Relaxed point defects in Be2GaCuTe4 (I-4)

Each is one defect in a periodic cell, named by the atoms that it adds and removes. Nearby atoms may have rearranged, and its site needn't be the most stable one. Unless it was free, the lattice is the bulk crystal's, which may come from another functional.

One interstitial H atom (Be12Cu6Ga6HTe24, charge -1), loosely relaxed in r2SCAN+rVV10:
49
Lattice="2.9077 -8.723 -5.7969 2.9077 8.723 -5.7969 8.723 -2.9077 5.7969" pbc="T T T"
Be 5.901 -2.851 -8.702
Te 4.372 -4.229 -7.331
Te 7.376 -1.564 -7.279
Te 4.371 1.632 -7.273
Be 2.95 -2.897 -5.852
Be 8.8 -2.944 -5.858
Ga 5.834 0.039 -5.9
Ga 5.848 -5.799 -5.83
Te 4.272 -1.457 -4.365
Te 7.401 1.497 -4.362
Te 4.299 -7.302 -4.348
Te 7.412 -4.302 -4.338
Te 13.279 -4.261 -4.286
Te 10.07 -1.506 -4.324
Te 4.294 4.352 -4.279
Be 8.714 -0.005 -2.988
Cu 5.864 -8.723 -2.928
Be 2.939 -5.865 -2.924
Be 8.733 -5.794 -2.934
Cu 5.833 -2.876 -2.938
Cu 11.697 -2.843 -2.882
Be 2.941 0.009 -2.944
Cu 5.893 2.923 -2.887
Be 8.711 5.774 -2.893
Te 10.249 1.356 -1.714
Te 10.186 -10.314 -1.475
Te 7.274 -7.146 -1.508
Te 4.415 -4.461 -1.534
Te 10.236 -4.459 -1.533
Te 1.466 -1.334 -1.523
Te 7.263 -1.313 -1.52
Te 4.414 1.351 -1.529
Te 7.346 4.406 -1.429
Ga 8.735 -8.726 0.007
Be 5.828 -5.809 -0.045
Ga 2.922 -2.921 -0.016
Ga 8.744 -2.895 -0.04
Be 0.038 0.007 -0.029
Be 5.817 0.002 -0.033
Ga 8.988 2.697 0.138
Be 10.95 0.66 0.489
H 10.066 1.519 1.166
Te 10.372 -7.244 1.436
Te 7.164 -4.379 1.442
Te 4.513 -1.438 1.463
Te 10.246 -1.439 1.515
Te 7.118 1.403 1.491
Cu 8.815 -5.768 2.78
Cu 8.673 -0.013 2.949

One interstitial H atom (Be12Cu6Ga6HTe24, atomic moments summing to 0.6 μB), loosely relaxed in r2SCAN+rVV10:
49
Lattice="2.9077 -8.723 -5.7969 2.9077 8.723 -5.7969 8.723 -2.9077 5.7969" pbc="T T T"
Be 5.81 -2.895 -8.736
Cu 8.511 -0.036 -8.636
H 6.92 0.248 -8.497
Te 4.282 -4.172 -7.375
Te 4.362 1.562 -7.291
Te 7.295 -1.739 -7.161
Ga 5.821 -5.725 -5.919
Ga 5.826 -0.025 -5.78
Ga 11.613 -0.003 -5.799
Ga 5.801 5.82 -5.802
Be 8.792 -3.003 -5.711
Te 4.261 -7.207 -4.41
Te 7.372 -4.344 -4.285
Te 13.23 -4.284 -4.315
Te 4.214 -1.492 -4.319
Te 10.067 -1.488 -4.279
Te 7.4 1.49 -4.318
Te 4.237 4.321 -4.314
Be 2.888 -5.797 -2.936
Be 8.686 -5.846 -2.91
Cu 5.798 -2.895 -2.907
Cu 11.637 -2.911 -2.878
Be 2.896 0.006 -2.922
Be 8.713 0.004 -2.894
Cu 5.836 2.92 -2.911
Te 10.188 -10.277 -1.513
Te 7.192 -7.186 -1.506
Te 4.371 -4.468 -1.508
Te 10.164 -4.476 -1.507
Te 1.417 -1.327 -1.505
Te 7.212 -1.323 -1.487
Te 4.392 1.345 -1.533
Te 10.217 1.334 -1.493
Te 7.264 4.463 -1.482
Be 5.798 -5.813 -0.031
Be 11.609 -5.793 -0.047
Ga 8.699 -2.899 -0.004
Be 5.775 0.019 -0.02
Be 11.638 -0.018 -0.018
Ga 8.759 2.908 0.015
Te 10.277 -7.214 1.464
Te 7.112 -4.379 1.48
Te 4.408 -1.378 1.512
Te 10.286 -1.413 1.478
Te 7.127 1.428 1.466
Cu 8.703 -5.796 2.884
Be 5.779 -2.886 2.882
Cu 8.699 0.01 2.866
Be 8.717 -2.886 5.756
